Relaxed structures: Fe3Al5

In Fe3Al5, every Fe atom was replaced by Mn or Co. Each began in the structure of Fe3Al5, and the atoms and the lattice relaxed within its symmetry.

Fe3Al5 (P4/mmm), relaxed in PBEsol (GPAW):
{"group": "P4/mmm", "cell": {"a": 2.944, "c": 11.375}, "sites": [["Al", "1b", 0, 0, 0.5], ["Al", "2g", 0, 0, 0.2658], ["Al", "2h", 0.5, 0.5, 0.1149], ["Fe", "1a", 0, 0, 0], ["Fe", "2h", 0.5, 0.5, 0.3737]]}

Fe3Al5 (P4/mmm), relaxed in LDA (VASP):
{"group": "P4/mmm", "cell": {"a": 2.909, "c": 11.3}, "sites": [["Al", "1b", 0, 0, 0.5], ["Al", "2g", 0, 0, 0.267], ["Al", "2h", 0.5, 0.5, 0.1145], ["Fe", "1a", 0, 0, 0], ["Fe", "2h", 0.5, 0.5, 0.374]]}

Fe3Al5 (P4/mmm), relaxed in rMS-RPBEl (VASP):
{"group": "P4/mmm", "cell": {"a": 2.956, "c": 11.461}, "sites": [["Al", "1b", 0, 0, 0.5], ["Al", "2g", 0, 0, 0.2669], ["Al", "2h", 0.5, 0.5, 0.1146], ["Fe", "1a", 0, 0, 0], ["Fe", "2h", 0.5, 0.5, 0.3737]]}

Mn3Al5 (P4/mmm), spin-polarized, unstable to distortion according to a learned potential, relaxed in LDA (VASP):
{"group": "P4/mmm", "cell": {"a": 2.964, "c": 11.378}, "sites": [["Al", "1b", 0, 0, 0.5], ["Al", "2g", 0, 0, 0.2636], ["Al", "2h", 0.5, 0.5, 0.1145], ["Mn", "1a", 0, 0, 0], ["Mn", "2h", 0.5, 0.5, 0.377]]}

Mn3Al5 (P4/mmm), spin-polarized, unstable to distortion according to a learned potential, relaxed in rMS-RPBEl (VASP):
{"group": "P4/mmm", "cell": {"a": 3.041, "c": 11.438}, "sites": [["Al", "1b", 0, 0, 0.5], ["Al", "2g", 0, 0, 0.2628], ["Al", "2h", 0.5, 0.5, 0.1147], ["Mn", "1a", 0, 0, 0], ["Mn", "2h", 0.5, 0.5, 0.3785]]}
